Computed properties of Rb2WBr2I4 (I4/mmm)

This crystal was built from Cs2NbBr2I4 (I4/mmm; itself a constructed crystal) by replacing Cs by Rb, then replacing Nb by W.

The geometry is from r2SCAN (our DFT code, 500 eV cutoff) under symmetry constraints. Single-point runs followed with TASK (VASP). Values from PBEsol (our DFT code) and the machine-learned potential SevenNet-l3i5 follow a separate relaxation.

Computing times, on virtual CPUs of a shared AMD EPYC server
Method | k-points | One run
r2SCAN (our DFT code) | 5×5×5 | 52 s on 1 CPU
r2SCAN (VASP) | 5×5×5 | not given
PBEsol (our DFT code) | 5×5×5 | 23 s on 1 CPU
r2SCAN+rVV10 (VASP) | 5×5×5 | not given
TASK (VASP) | 5×5×5 | not given
HSE06 (our DFT code) | 5×5×5 | 38 s on 8 CPUs
SevenNet-l3i5 | n/a | under 1 s on 1 CPU
One run is the wall time to compute the 9-atom cell from scratch, at fixed geometry with those k-points, plus any analysis of its bands, orbitals and charges, which differs between methods.

The formation energy's elemental references include the Br2 molecule and the I2 molecule. TASK is a meta-GGA for band gaps, whose exchange depends strongly on the kinetic energy density, with LDA correlation. The density of states is a broadened average over interpolated bands, and can be 20% or more from the value at the Fermi level itself. A review of the runs doubts the band gap and density of states from PBEsol (our DFT code), r2SCAN (our DFT code), r2SCAN+rVV10 (VASP), TASK (VASP) and HSE06 (our DFT code), as a missing or small moment may come from starting with too little spin, or none.

data_Rb2WBr2I4
_symmetry_space_group_name_H-M 'I4/mmm'
_symmetry_Int_Tables_number 139
_cell_length_a 8.189
_cell_length_b 8.189
_cell_length_c 10.316
_cell_angle_alpha 90
_cell_angle_beta 90
_cell_angle_gamma 90
loop_
_atom_site_label
_atom_site_fract_x
_atom_site_fract_y
_atom_site_fract_z
Br1 0 0 0.2415
W1 0 0 0
I1 0.2392 0.2392 0
Rb1 0 0.5 0.25

Property | Method and value
Formation energy (eV/atom) | r2SCAN gives −1.059, PBEsol gives −0.961, SevenNet-l3i5 gives −0.948
Volume per atom (Å³) | r2SCAN gives 38.44, PBEsol gives 35.94, SevenNet-l3i5 gives 40.40
Density of states at E_F (states/eV per atom) | r2SCAN gives 1.12, PBEsol gives 1.04, TASK gives 0.88
Highest phonon at Γ (cm⁻¹) | PBEsol gives 215, SevenNet-l3i5 gives 208

It has no band gap in r2SCAN, and the states at the Fermi level are mainly W d.

At 0 K, PBEsol finds a vibration that is very soft or unstable.